Relaxed structures: F-43m InSb(110) on F-43m GaP(110)

2 cells of InSb(110) on 3 of GaP(110), with [001] along [1-1-2]; the film is strained by +2.0% and +2.0% in the plane and −1.2% along its normal. The learned potential PET-MAD placed the film on the substrate, for up to three pairs of terminations. DFT then relaxed up to 6 Å on each side of the interface, with the rest of the substrate held and the rest of the film rigid, and the same atoms of each slab alone.

The strained slab of F-43m InSb(110) alone (20 In and 20 Sb atoms), relaxed in r2SCAN+rVV10:
40
Lattice="3.8427 5.4344 0 -7.6854 5.4344 0 0 0 34.56" pbc="T T F"
Sb -0.741 3.444 6.786
Sb -4.583 6.161 6.785
In 1.959 3.187 7.601
In -1.883 5.905 7.6
In -1.581 2.258 9.236
In -5.423 4.976 9.235
Sb 3.239 4.999 9.325
Sb -0.604 7.716 9.325
Sb -0.64 3.601 11.58
In 2.225 3.576 11.579
Sb -4.483 6.319 11.58
In -1.617 6.294 11.579
In -1.617 2.218 13.859
In -5.46 4.935 13.859
Sb 3.203 4.96 13.859
Sb -0.64 7.677 13.859
Sb -0.64 3.601 16.139
In 2.225 3.576 16.138
Sb -4.483 6.319 16.139
In -1.617 6.294 16.138
In -1.617 2.218 18.418
In -5.46 4.935 18.418
Sb 3.203 4.96 18.418
Sb -0.64 7.677 18.418
Sb -0.64 3.601 20.698
In 2.225 3.576 20.697
Sb -4.483 6.319 20.698
In -1.617 6.294 20.697
In -1.617 2.218 22.977
In -5.46 4.935 22.977
Sb 3.203 4.96 22.977
Sb -0.64 7.677 22.977
Sb -0.608 3.637 25.235
Sb -4.451 6.354 25.235
In 2.253 3.607 25.306
In -1.59 6.324 25.306
In -1.895 1.834 26.954
In -5.738 4.551 26.954
Sb 3.095 4.813 27.755
Sb -0.748 7.53 27.755
